Relaxed point defects in AgCuInGaTe4 (I-4)

Each is one defect in a periodic cell, named by the atoms that it adds and removes. Nearby atoms may have rearranged, and its site needn't be the most stable one. Unless it was free, the lattice is the bulk crystal's, which may come from another functional.

One interstitial F atom (Ag16Cu16FGa16In16Te64, charge -1), relaxed in r2SCAN+rVV10:
129
Lattice="0 -12.5116 -12.2502 -12.5116 0 -12.2502 12.5116 0 -12.2502" pbc="T T T"
Cu -0.092 -9.44 -33.65
Te 1.398 -10.896 -32.165
Ag -3.143 -9.405 -30.606
Ag 3.122 -9.402 -30.59
Te -1.609 -11.115 -29.086
Te 4.662 -11.128 -29.085
Te 1.603 -7.666 -29.09
In -0.007 -9.377 -27.553
In 6.263 -9.39 -27.558
Te -4.528 -10.995 -26.05
Te 1.729 -11.003 -26.048
Te 7.992 -11.013 -26.048
Te -1.732 -7.762 -26.037
Te 4.531 -7.769 -26.045
Te 1.736 -4.751 -26.046
Ag -0.006 -12.505 -24.496
Ga -3.147 -9.372 -24.488
Ga 3.13 -9.387 -24.504
Ag 0.001 -6.25 -24.495
Ga -9.151 -9.064 -24.215
Te -1.525 -10.791 -22.968
Te 4.739 -10.793 -22.967
Te 10.976 -10.837 -22.982
Te -4.779 -7.974 -22.992
Te 1.521 -7.979 -22.968
Te 7.782 -7.982 -22.968
F -8.116 -7.779 -23.045
Te -1.53 -4.539 -22.966
Te 4.743 -4.535 -22.967
Te 1.502 -1.733 -22.977
Te -7.724 -10.882 -22.926
In -9.291 -6.444 -21.603
In -3.159 -6.275 -21.457
Cu -6.229 -9.424 -21.422
Cu 0.001 -9.39 -21.449
Cu 6.256 -9.384 -21.448
In 3.132 -6.256 -21.43
Cu -0.01 -3.134 -21.45
In 3.119 -0.027 -21.431
Te -4.802 -10.905 -19.889
Te 1.404 -10.893 -19.917
Te 7.652 -10.902 -19.922
Te -7.627 -7.926 -19.861
Te -1.41 -7.875 -19.936
Te 4.863 -7.874 -19.917
Te 11.09 -7.875 -19.88
Te -4.862 -4.648 -19.917
Te 1.393 -4.642 -19.923
Te 7.671 -4.634 -19.923
Te -1.402 -1.622 -19.917
Te 4.868 -1.626 -19.91
Ag 3.132 -9.382 -18.364
Ga -6.263 -6.275 -18.375
Ga -0.014 -6.265 -18.389
Ga 6.268 -6.249 -18.386
Ag -3.137 -3.13 -18.373
Ag 3.113 -3.119 -18.384
Ga 0.002 -0.001 -18.381
Ag -3.091 -9.387 -18.339
Te 1.586 -7.666 -16.858
Te 10.941 -4.852 -16.861
Te 4.659 -4.823 -16.871
Te -1.565 -11.103 -16.821
Te 4.642 -11.121 -16.844
Te -4.638 -7.664 -16.838
Te 7.876 -7.653 -16.849
Te -7.86 -4.851 -16.843
Te -1.611 -4.847 -16.846
Te -4.652 -1.41 -16.841
Te 1.603 -1.412 -16.839
Te 7.889 -1.411 -16.84
Cu 3.104 -6.223 -15.391
Cu 3.095 -12.465 -15.279
In 6.252 -9.384 -15.329
Cu -9.381 -6.26 -15.327
Cu -3.122 -6.262 -15.325
Cu 9.413 -6.249 -15.342
In -12.494 -3.117 -15.317
In -6.258 -3.137 -15.298
In -0.001 -3.137 -15.297
In 6.268 -3.124 -15.306
Cu -3.136 -0.002 -15.32
Cu 3.124 -0.008 -15.322
In 0.093 -9.452 -15.233
Te 4.555 -7.704 -13.909
Te -1.728 -7.796 -13.83
Te -4.514 -4.755 -13.79
Te 1.741 -4.752 -13.799
Te 8.035 -4.722 -13.819
Te -7.993 -1.509 -13.806
Te -1.732 -1.511 -13.793
Te 4.528 -1.506 -13.802
Te 10.834 -1.478 -13.783
Te 1.891 -10.886 -13.673
Ag 0.099 -12.442 -12.301
Ga -3.119 -9.385 -12.261
Ag -0.05 -6.223 -12.298
Ag 6.252 -6.2 -12.32
Ga -9.381 -3.126 -12.256
Ga 3.137 -3.122 -12.252
Ga 9.414 -3.105 -12.272
Ag -6.23 -0.037 -12.27
Ag -6.25 -6.258 -12.245
Ga -3.121 -3.134 -12.244
Ag 6.258 -0.002 -12.249
Te 1.312 -7.998 -10.707
Te -1.509 -4.526 -10.705
Te 4.75 -4.493 -10.731
Te -4.72 -1.728 -10.709
Te 1.51 -1.719 -10.727
Te 7.771 -1.739 -10.73
In -3.115 -6.264 -9.181
Cu 0.056 -3.172 -9.177
Cu -6.248 -3.131 -9.196
Cu 6.259 -3.124 -9.19
In -3.095 -0.024 -9.156
In 3.124 -0.01 -9.182
In 9.366 -0.02 -9.19
Te 1.5 -4.714 -7.733
Te -1.353 -1.65 -7.666
Te 4.854 -1.627 -7.665
Ga 0.053 -6.227 -6.175
Ag 3.105 -3.154 -6.139
Ag -3.105 -3.131 -6.121
Ga -6.23 -0.007 -6.128
Ga 0.016 -0.013 -6.117
Ga 6.244 -0.004 -6.131
Te 1.644 -1.402 -4.59
Cu -3.099 -0.004 -3.07

One interstitial P atom (Ag6Cu6Ga6In6PTe24, charge -3), relaxed in r2SCAN+rVV10:
49
Lattice="3.1279 -9.3837 -6.1251 3.1279 9.3837 -6.1251 9.3837 -3.1279 6.1251" pbc="T T T"
Cu 6.238 -3.045 -9.382
Te 5.069 4.44 -7.968
Te 7.796 -4.479 -7.887
Te 4.898 -1.665 -7.667
Te 7.975 1.391 -7.731
Te 10.738 -1.154 -6.565
Ga 6.347 -6.053 -6.327
Ag 3.301 3.135 -6.315
Ga 6.174 6.052 -6.312
Ga 6.389 -0.043 -6.199
Ag 9.686 2.781 -6.063
Ag 9.376 -3.484 -5.878
Ga 12.673 0.237 -5.582
Te 4.472 7.647 -5.004
Te 7.884 4.643 -4.895
Te 7.799 -7.53 -4.778
Te 4.722 -4.798 -4.675
Te 4.716 1.366 -4.702
Te 7.884 -1.421 -4.498
Te 14.401 -1.428 -4.493
Te 10.923 -5.066 -4.304
Te 11.207 1.768 -4.057
In 6.28 -9.624 -3.484
Cu 8.942 6.313 -3.428
Cu 3.155 -0.005 -3.201
In 6.324 3.108 -3.18
Cu 3.58 -6.407 -3.05
In 12.632 -3.138 -3.142
Cu 9.473 0.132 -3.131
In 6.216 -3.092 -2.998
Cu 9.181 -6.389 -2.935
P 8.48 -10.427 -2.732
In 12.475 3.641 -2.023
Te 1.804 1.688 -1.761
Te 10.875 -1.525 -1.658
Te 7.987 1.54 -1.556
Te 7.943 -4.714 -1.479
Te 4.458 -1.498 -1.53
Te 10.738 -7.819 -1.449
Te 10.027 5.372 -1.348
Ga 9.566 -3.143 -0.051
Ag 12.421 -6.211 0.022
Ag 6.25 0.016 -0.017
Ga 9.338 3.265 -0.04
Te 11.057 1.74 1.308
Te 7.854 -1.778 1.377
Te 10.895 -4.586 1.64
In 9.31 0.114 2.896
Ag 9.314 -2.945 5.718

One interstitial P atom (Ag6Cu6Ga6In6PTe24, charge -1), loosely relaxed in r2SCAN+rVV10:
49
Lattice="3.1279 -9.3837 -6.1251 3.1279 9.3837 -6.1251 9.3837 -3.1279 6.1251" pbc="T T T"
Cu 6.015 -3.283 -9.373
Te 5.156 4.618 -7.926
Te 7.549 -4.603 -7.777
Te 4.83 -1.603 -7.651
Te 11.033 -1.5 -7.639
Te 7.681 1.599 -7.576
Ag 3.726 2.543 -6.629
Ag 9.179 -2.981 -6.272
Ga 6.246 -6.228 -6.193
Ga 6.231 -0.033 -6.077
Ga 6.183 6.226 -6.093
Ga 12.436 0.061 -6.033
Ag 9.336 3.119 -5.972
Te 4.639 -4.841 -4.663
Te 7.86 -7.572 -4.602
Te 10.556 -4.639 -4.569
Te 14.053 -1.464 -4.596
Te 7.817 -1.411 -4.501
Te 4.667 1.265 -4.463
Te 7.812 4.89 -4.517
Te 4.595 7.689 -4.543
Te 10.821 1.387 -4.434
Cu 3.31 -6.491 -3.248
In 6.228 -9.306 -3.124
Cu 9.275 -6.18 -2.971
In 12.404 -3.174 -3.048
In 6.155 -3.122 -3.005
Cu 2.98 -0.062 -3.019
In 6.218 3.126 -3.033
Cu 9.286 6.346 -3.006
Cu 9.306 -0.023 -2.933
In 12.302 3.027 -2.66
Te 1.64 1.601 -1.6
Te 10.678 -7.725 -1.464
Te 10.724 -1.588 -1.456
Te 4.451 -1.488 -1.468
Te 7.853 -4.726 -1.433
Te 7.937 1.565 -1.44
Te 10.554 4.85 -1.41
Ag 12.422 -6.162 0.041
Ag 6.202 0.009 0.024
Ga 9.328 -3.18 0.124
Ga 9.125 3.253 0.221
Te 12.092 1.744 0.471
Te 7.705 -1.705 1.575
Te 10.807 -4.652 1.706
P 10.221 2.302 2.058
In 9.303 0.139 2.981
Ag 9.387 -3.132 6.078

One interstitial P atom (Ag6Cu6Ga6In6PTe24, charge +1), loosely relaxed in r2SCAN+rVV10:
49
Lattice="3.1279 -9.3837 -6.1251 3.1279 9.3837 -6.1251 9.3837 -3.1279 6.1251" pbc="T T T"
Cu 6.239 -3.223 -9.227
Cu 6.449 3.019 -9.027
Te 8.621 2.011 -7.947
Te 7.637 -4.688 -7.674
Te 4.781 -1.733 -7.732
Te 4.84 4.661 -7.728
Te 11.214 -1.72 -7.614
P 6.476 2.108 -6.885
Ag 9.329 -3.129 -6.166
Ga 6.249 -6.303 -6.138
Ga 5.933 -0.041 -6.134
Ag 3.223 3.104 -6.096
Ga 6.283 6.198 -6.134
Ag 15.585 -3.189 -6.045
Te 7.963 -7.693 -4.703
Te 10.886 -4.857 -4.656
Te 7.779 -1.346 -4.739
Te 4.621 -4.865 -4.609
Te 10.883 1.351 -4.636
Te 4.64 7.573 -4.595
Te 14.172 -1.425 -4.497
Te 7.848 4.847 -4.517
Te 4.428 1.302 -4.388
In 6.498 -9.629 -3.243
Cu 9.325 -0.053 -3.153
Cu 9.399 -6.274 -3.127
In 12.477 -3.171 -3.075
In 6.26 -3.084 -3.111
In 6.202 3.049 -3.084
Cu 2.934 -0.103 -2.893
Te 10.756 -7.782 -1.561
Te 8.155 -4.568 -1.647
Te 10.863 -1.416 -1.598
Te 8.009 1.498 -1.608
Te 4.524 -1.547 -1.516
Te 1.607 1.497 -1.454
Te 10.817 4.704 -1.535
Ag 6.344 -0.052 -0.098
Ga 9.45 -9.411 0.017
Ag 12.449 -6.299 0.002
Ga 9.486 -2.995 -0.034
Ga 9.375 3.098 -0.033
Ag 6.686 -5.832 0.262
Te 10.978 -4.529 1.509
Te 7.787 -1.734 1.517
Te 10.981 1.676 1.492
In 9.338 -6.257 2.991
Cu 6.325 -3.17 3.052
In 9.366 -0.004 3.057

One interstitial P atom (Ag6Cu6Ga6In6PTe24, charge -2, atomic moments summing to 0.6 μB), loosely relaxed in r2SCAN+rVV10:
49
Lattice="3.1279 -9.3837 -6.1251 3.1279 9.3837 -6.1251 9.3837 -3.1279 6.1251" pbc="T T T"
In 9.261 0.078 -9.213
Cu 6.39 -3.086 -9.038
Te 11.145 -1.496 -7.762
Te 4.86 -1.532 -7.688
Te 4.877 4.733 -7.717
Te 7.696 -4.681 -7.567
Te 7.616 1.671 -7.572
Ag 9.481 -3.046 -6.229
Ga 6.08 -6.246 -6.146
Ag 3.216 -2.971 -6.057
Ga 6.203 0.03 -6.077
Te 7.683 -7.661 -4.68
Te 7.824 -1.475 -4.676
Te 4.621 -4.76 -4.555
Te 14.181 -1.331 -4.591
Te 4.479 1.365 -4.638
Te 10.861 1.402 -4.579
Te 7.79 4.86 -4.632
Te 4.582 7.686 -4.58
Te 11.003 -4.548 -4.524
Cu 9.7 -6.459 -3.265
Cu 9.342 -0.112 -3.186
In 6.104 3.128 -3.198
Cu 3.16 -6.21 -3.052
In 6.29 -3.138 -2.988
In 12.535 -2.891 -2.971
Cu 3.042 0.043 -2.975
In 12.392 3.18 -3.004
Cu 9.335 6.128 -3.02
Te 7.948 1.568 -1.894
Te 8.096 -4.904 -1.733
Te 1.546 1.585 -1.606
Te 4.558 -1.433 -1.517
Te 10.677 -1.451 -1.447
Te 10.618 4.622 -1.407
Te 10.875 -7.712 -1.318
Ga 9.381 -3.321 -0.058
Ag 6.487 -0.014 -0.088
Ag 12.558 0.065 -0.099
Ag 12.417 6.222 -0.065
Ga 9.388 -9.325 0.031
Ag 6.321 -6.163 -0.029
Ga 3.109 -3.039 -0.003
Ga 9.242 2.869 0.278
P 7.696 1.527 1.444
Te 7.733 -2.061 1.45
Te 10.988 -4.552 1.621
Te 11.305 1.786 1.606
In 9.293 0.084 2.8

One interstitial P atom (Ag6Cu6Ga6In6PTe24, atomic moments summing to 0.7 μB), loosely relaxed in r2SCAN+rVV10:
49
Lattice="3.1279 -9.3837 -6.1251 3.1279 9.3837 -6.1251 9.3837 -3.1279 6.1251" pbc="T T T"
Cu 5.926 -3.126 -9.34
Te 5.086 4.658 -7.911
Te 7.51 -4.596 -7.774
Te 4.755 -1.584 -7.628
Te 11.052 -1.581 -7.63
Te 7.659 1.583 -7.607
Ag 3.714 2.537 -6.669
Ag 9.18 -3.047 -6.271
Ga 6.245 -6.223 -6.161
Ga 6.276 -0.068 -6.083
Ga 6.197 6.252 -6.089
Ga 12.408 0.033 -6.045
Ag 9.316 3.118 -6.025
Te 2.804 4.821 -5.434
Te 7.843 -7.592 -4.577
Te 4.633 -4.846 -4.634
Te 10.593 -4.667 -4.558
Te 14.046 -1.448 -4.6
Te 7.84 -1.44 -4.509
Te 4.684 1.251 -4.504
Te 10.804 1.395 -4.476
Te 7.81 4.878 -4.53
Te 4.593 7.722 -4.545
Cu 3.253 -6.448 -3.213
In 6.262 -9.34 -3.065
In 12.378 -3.114 -3.055
Cu 9.268 -6.182 -2.979
In 6.162 -3.124 -3
Cu 3.023 -0.042 -3.018
Cu 9.269 0.029 -2.962
In 6.184 3.144 -3.048
Cu 9.331 6.271 -2.994
In 12.39 3.107 -2.901
Te 1.669 1.573 -1.567
Te 10.645 -7.739 -1.46
Te 4.469 -1.479 -1.465
Te 10.693 -1.508 -1.473
Te 7.875 -4.711 -1.431
Te 7.898 1.58 -1.444
Te 10.644 4.751 -1.425
Ag 12.413 -6.236 0.041
Ga 9.32 -3.123 0.105
Ag 6.206 0.014 0.052
Ga 9.141 3.239 0.199
Te 10.882 -4.571 1.624
Te 7.708 -1.697 1.608
P 10.215 2.211 2.031
In 9.292 0.087 3.097
Ag 9.361 -3.112 6.078

One interstitial Be atom (Ag6BeCu6Ga6In6Te24, charge -2), loosely relaxed in r2SCAN+rVV10:
49
Lattice="3.1279 -9.3837 -6.1251 3.1279 9.3837 -6.1251 9.3837 -3.1279 6.1251" pbc="T T T"
Cu 6.662 -2.866 -9.163
Cu 6.244 3.056 -9.24
Te 5.053 -1.67 -7.663
Te 7.69 1.609 -7.66
Te 4.867 4.608 -7.709
Te 7.752 -4.54 -7.595
Te 11.08 -1.55 -7.578
Ga 6.189 -6.212 -6.269
Ag 3.226 -3.091 -6.164
Ga 6.352 -0.08 -6.105
Ag 3.214 3.192 -6.012
Ag 9.535 -3.207 -5.945
Te 7.901 -7.635 -4.782
Te 4.814 7.86 -4.717
Te 4.625 -4.896 -4.617
Te 14.118 -1.504 -4.571
Te 4.69 1.339 -4.606
Te 10.913 1.375 -4.554
Te 7.978 -1.396 -4.502
Te 7.754 4.698 -4.527
Te 11.147 -4.784 -4.406
Cu 9.456 -6.307 -3.27
Cu 2.964 0.098 -3.174
In 6.384 -9.273 -3.081
In 6.24 -3.128 -3.145
Cu 9.352 0.104 -2.982
In 6.174 3.026 -2.904
Cu 9.144 6.139 -2.897
In 12.398 -2.832 -2.445
Te 7.934 -4.896 -1.776
Te 4.362 -1.556 -1.751
Te 1.598 1.76 -1.805
Te 10.84 4.802 -1.557
Te 10.718 -7.653 -1.462
Te 8.064 1.58 -1.299
Te 10.257 -1.076 -0.878
Ag 6.097 -0.124 -0.19
Ga 9.193 -3.339 -0.094
Ag 0.091 0.173 -0.148
Ag 6.295 -6.254 0.003
Ga 3.157 -3.171 -0.018
Ga 9.505 -9.382 0.059
Ga 9.611 3.26 0.187
Be 8.453 -0.274 0.569
Te 7.236 -2.239 1.22
Te 10.945 -4.548 1.449
Te 11.382 2.025 1.635
In 9.228 0.404 2.721
In 9.388 -6.255 3.051

One interstitial Be atom (Ag6BeCu6Ga6In6Te24, charge -1, atomic moments summing to 0.6 μB), loosely relaxed in r2SCAN+rVV10:
49
Lattice="3.1279 -9.3837 -6.1251 3.1279 9.3837 -6.1251 9.3837 -3.1279 6.1251" pbc="T T T"
Cu 6.529 -2.835 -9.072
Te 4.867 4.625 -7.664
Te 7.712 -4.526 -7.573
Te 4.93 -1.557 -7.605
Te 11.068 -1.536 -7.569
Te 7.686 1.64 -7.647
Ga 6.188 -6.218 -6.24
Ga 6.325 0.005 -6.071
Ga 6.271 6.231 -6.091
Ag 9.483 -3.149 -5.957
Ag 3.217 3.204 -5.974
Te 7.901 -7.641 -4.768
Te 4.619 -4.86 -4.627
Te 14.159 -1.414 -4.591
Te 10.923 1.391 -4.56
Te 4.775 7.838 -4.637
Te 11.058 -4.799 -4.461
Te 7.925 -1.378 -4.496
Te 4.668 1.365 -4.538
Te 7.771 4.726 -4.49
Cu 9.427 -6.325 -3.214
In 6.367 -9.262 -3.069
Cu 3.141 -6.261 -3.08
In 6.22 -3.13 -3.105
Cu 2.974 0.065 -3.127
Cu 9.386 0.067 -2.995
In 12.514 3.122 -3.038
In 6.18 3.063 -2.881
Cu 9.161 6.176 -2.871
In 12.448 -2.886 -2.774
Te 1.605 1.717 -1.758
Te 7.93 -4.898 -1.745
Te 4.372 -1.55 -1.688
Te 10.798 -7.748 -1.591
Te 10.842 4.822 -1.546
Te 8.123 1.575 -1.32
Te 10.457 -1.261 -1.049
Ag 6.155 -0.07 -0.201
Ag 12.527 -6.246 -0.063
Ga 9.194 -3.362 -0.059
Ag 0.101 0.128 -0.099
Ga 9.487 -9.334 0.011
Ag 6.278 -6.24 0.033
Ga 9.624 3.271 0.176
Be 8.558 -0.4 0.404
Te 7.204 -2.245 1.176
Te 10.941 -4.561 1.485
Te 11.366 2.043 1.638
In 9.327 0.244 2.614

One interstitial Be atom (Ag16BeCu16Ga16In16Te64, charge +2), relaxed in r2SCAN+rVV10:
129
Lattice="0 -12.5116 -12.2502 -12.5116 0 -12.2502 12.5116 0 -12.2502" pbc="T T T"
In 3.128 -12.507 -33.665
Te 1.383 -10.885 -32.174
Ag 3.097 -9.384 -30.605
Ga 0.031 -12.448 -30.543
Te -1.619 -11.069 -29.063
Te 4.629 -11.101 -29.1
Te 1.609 -7.648 -29.087
In -6.239 -9.4 -27.585
Cu -3.112 -6.262 -27.578
In 6.224 -9.416 -27.517
In 0.004 -9.342 -27.523
Cu 3.066 -6.239 -27.513
Te -4.516 -11.07 -26.117
Te 1.72 -11.001 -26.045
Te 8.002 -11.007 -26.021
Te 4.505 -7.761 -26.034
Te -1.748 -7.742 -25.994
Te 1.664 -4.736 -25.976
Ga -3.112 -9.484 -24.557
Ag -12.476 -12.489 -24.503
Ag -6.247 -12.506 -24.507
Ag 6.145 -12.392 -24.538
Ga 3.091 -9.372 -24.508
Ag -0.038 -6.251 -24.427
Te 11.06 -10.685 -23.059
Te -4.794 -8.084 -23.072
Te -7.786 -10.807 -22.983
Te -1.505 -10.82 -22.971
Te 7.767 -7.954 -22.971
Te 4.755 -4.532 -22.97
Te 1.553 -1.702 -23.006
Te 4.696 -10.742 -22.924
Te 1.505 -7.968 -22.935
Te -1.787 -4.382 -22.743
Cu -6.273 -9.424 -21.46
In -3.101 -6.613 -21.462
Cu -6.066 -3.19 -21.478
Cu 0.12 -3.103 -21.458
In 9.474 -12.256 -21.412
Cu 0.049 -9.459 -21.449
Cu 6.259 -9.345 -21.44
In 3.152 -6.253 -21.435
Be -3.569 -3.255 -21.356
Te -4.862 -4.897 -19.98
Te -1.342 -1.515 -20.017
Te -4.857 -10.895 -19.927
Te 1.449 -10.946 -19.914
Te 7.638 -10.835 -19.885
Te -1.317 -7.985 -19.856
Te -7.68 -7.903 -19.943
Te 4.856 -7.868 -19.899
Te 11.125 -7.868 -19.936
Te 1.417 -4.635 -19.924
Te 7.665 -4.622 -19.918
Te 4.861 -1.619 -19.925
Ag -3.127 -3.143 -18.784
Ga -6.271 -12.496 -18.39
Ag 3.135 -9.395 -18.358
Ag 9.413 -9.343 -18.361
Ga 0.01 -6.228 -18.374
Ga 6.268 -6.239 -18.388
Ag 3.135 -3.109 -18.375
Ga -6.226 -0.038 -18.392
Ag -3.166 -9.405 -18.341
Ga -6.468 -6.403 -18.183
Te -1.661 -4.766 -16.964
Te -4.569 -1.507 -16.969
Te 4.675 -11.138 -16.87
Te 1.615 -7.653 -16.858
Te 10.902 -4.858 -16.856
Te 4.637 -4.848 -16.86
Te 7.864 -1.384 -16.859
Te -1.601 -11.111 -16.845
Te -4.659 -7.676 -16.803
Te 7.871 -7.648 -16.844
Te -7.94 -4.795 -16.78
Te 1.618 -1.411 -16.83
Cu -3.11 -6.186 -15.388
In 6.242 -3.109 -15.36
Cu -3.125 -0.079 -15.4
Cu -3.137 -12.5 -15.333
In 0.007 -9.379 -15.32
Cu 3.137 -6.257 -15.334
In -6.202 -3.115 -15.313
In -0.02 -3.141 -15.326
Cu 3.131 0.001 -15.313
Te -1.727 -7.712 -13.859
Te 1.752 -10.994 -13.822
Te 4.542 -7.776 -13.825
Te -4.515 -4.755 -13.799
Te 1.732 -4.753 -13.821
Te 7.954 -4.756 -13.835
Te -7.967 -1.512 -13.821
Te -1.728 -1.517 -13.809
Te 4.539 -1.512 -13.793
Te 10.836 -1.475 -13.842
Ga 9.368 -3.087 -12.42
Ga 3.143 -9.377 -12.273
Ga -3.136 -9.297 -12.298
Ag -6.264 -6.251 -12.262
Ag 6.234 -6.257 -12.26
Ag -0.004 -6.246 -12.26
Ga -9.348 -3.128 -12.264
Ga -3.124 -3.127 -12.255
Ga 3.123 -3.132 -12.273
Ag 0.002 -0.021 -12.264
Te 1.552 -7.945 -10.741
Te -1.511 -4.533 -10.729
Te 4.767 -4.512 -10.732
Te -4.743 -1.722 -10.732
Te 1.517 -1.736 -10.735
Te 7.884 -1.635 -10.701
Cu 0.041 -9.335 -9.215
In -3.122 -6.239 -9.184
In 3.134 -6.218 -9.192
Cu -6.244 -3.124 -9.197
Cu -0.001 -3.131 -9.207
In 3.156 -0.062 -9.194
In -3.133 -0.017 -9.187
Te 1.4 -4.627 -7.672
Te 4.949 -1.678 -7.722
Te -1.399 -1.632 -7.677
Ag 3.147 -3.097 -6.181
Ga 0.005 -6.258 -6.141
Ag -3.127 -3.118 -6.112
Ga -0.006 -0.015 -6.143
Te 1.633 -1.407 -4.619
In 0.025 -3.141 -3.11
Cu 3.142 -0.005 -3.089

One interstitial Be atom (Ag16BeCu16Ga16In16Te64), relaxed in r2SCAN+rVV10:
129
Lattice="0 -12.5116 -12.2502 -12.5116 0 -12.2502 12.5116 0 -12.2502" pbc="T T T"
In -3.107 -12.473 -33.601
Te 1.406 -10.84 -32.164
Ga 0.004 -12.45 -30.625
Te -1.635 -11.072 -29.1
Te 4.639 -11.073 -29.091
Te 1.572 -7.635 -29.066
Cu 3.095 -12.449 -27.579
In -0.051 -9.35 -27.538
Cu -3.191 -6.239 -27.459
Cu 3.082 -6.234 -27.526
Te -4.557 -11.043 -26.091
Te 7.977 -10.964 -26.05
Te 1.696 -10.963 -26.037
Te -1.774 -7.761 -25.987
Te 4.519 -7.734 -26.031
Te 1.707 -4.719 -26.012
Ag -6.282 -12.498 -24.49
Ag 6.243 -12.462 -24.494
Ga -3.168 -9.46 -24.522
Ga 3.104 -9.342 -24.501
Ag -6.397 -6.506 -24.499
Ag 0.003 -6.286 -24.47
Ga -2.847 -2.987 -24.512
Te -7.798 -10.773 -22.98
Te -1.512 -10.792 -22.975
Te 4.71 -10.765 -22.971
Te 10.975 -10.767 -22.952
Te -4.784 -8.16 -22.98
Te 7.759 -7.955 -22.972
Te 4.732 -4.497 -22.963
Te -1.351 -4.437 -22.96
Te 1.522 -1.669 -22.976
Te 1.496 -7.986 -22.926
In -3.84 -5.571 -22.133
Cu 6.243 -9.366 -21.453
In -9.396 -12.475 -21.438
In -3.136 -12.495 -21.443
In 3.063 -12.439 -21.414
Cu -6.28 -9.477 -21.39
Cu -0.182 -9.246 -21.381
In 3.102 -6.217 -21.441
Cu 0.112 -3.066 -21.391
In -9.427 -6.366 -21.303
Te -1.65 -7.528 -20.229
Te 1.305 -10.806 -19.954
Te -4.81 -10.873 -19.867
Te 7.633 -10.859 -19.902
Te -7.592 -7.879 -19.87
Te 4.842 -7.853 -19.93
Te 11.085 -7.85 -19.909
Te 1.431 -4.614 -19.868
Te 7.651 -4.608 -19.899
Te -1.364 -1.6 -19.892
Te 4.85 -1.584 -19.928
Te -4.902 -4.496 -19.708
Ag -2.987 -9.17 -18.527
Ga -0.127 -6.313 -18.543
Ga -6.268 -12.48 -18.388
Ga -0.027 -12.462 -18.402
Ag 3.081 -9.356 -18.399
Ga 6.238 -6.241 -18.388
Ag -9.398 -9.329 -18.34
Ag 9.342 -9.326 -18.332
Ga -6.26 -6.188 -18.306
Ga 12.457 -6.233 -18.337
Ag -3.046 -3.05 -18.257
Ag 3.139 -3.066 -18.341
Ag 9.389 -3.121 -18.331
Te 4.616 -11.1 -16.913
Te -1.651 -11.002 -16.933
Te -4.633 -7.663 -16.86
Te 1.531 -7.621 -16.93
Te -1.594 -4.879 -16.854
Te 7.839 -7.605 -16.799
Te -7.932 -4.833 -16.808
Te 4.631 -4.829 -16.846
Te 10.858 -4.83 -16.757
Te -4.688 -1.374 -16.843
Te 1.593 -1.361 -16.839
Te 7.854 -1.372 -16.849
Cu 3.119 -12.489 -15.358
Cu -3.149 -12.399 -15.398
Cu 3.03 -6.221 -15.401
In -0.027 -3.122 -15.353
In -0.013 -9.351 -15.349
In 6.238 -9.415 -15.347
In -6.265 -9.338 -15.314
Cu -3.136 -6.249 -15.335
In -6.284 -3.114 -15.313
In 6.219 -3.074 -15.339
Cu -3.131 -0.001 -15.348
Te 4.416 -7.804 -13.915
Te 10.839 -1.368 -13.926
Te 1.699 -10.993 -13.829
Te -1.725 -7.743 -13.792
Te -4.537 -4.733 -13.814
Te 1.704 -4.72 -13.814
Te -8.005 -1.477 -13.81
Te -1.737 -1.502 -13.817
Te 4.519 -1.435 -13.814
Te 7.932 -4.6 -13.646
Ga -3.131 -9.351 -12.253
Ga 3.092 -9.39 -12.276
Ga -9.383 -3.09 -12.252
Ga -3.154 -3.103 -12.276
Ga 3.076 -3.039 -12.332
Ag -0.015 -0.004 -12.259
Ag -0.005 -12.465 -12.23
Ag -6.26 -6.209 -12.235
Ag -0.023 -6.207 -12.247
Be 7.087 -4.377 -11.256
Te 4.639 -4.557 -10.774
Te 7.846 -1.673 -10.793
Te 1.496 -7.951 -10.739
Te -1.548 -4.505 -10.723
Te -4.753 -1.703 -10.724
Te 1.499 -1.712 -10.708
Cu 6.315 -3.179 -9.332
Cu -0.016 -9.344 -9.192
In -3.151 -6.229 -9.182
Cu -6.256 -3.107 -9.184
Cu -0.025 -3.127 -9.186
Te 4.864 -1.612 -7.793
Te -1.416 -1.613 -7.661
Te 1.38 -4.623 -7.645
Ag 3.185 -3.093 -6.167
Ga 6.224 -0.024 -6.178
Te 1.621 -1.371 -4.661
In 0.053 -3.09 -3.084
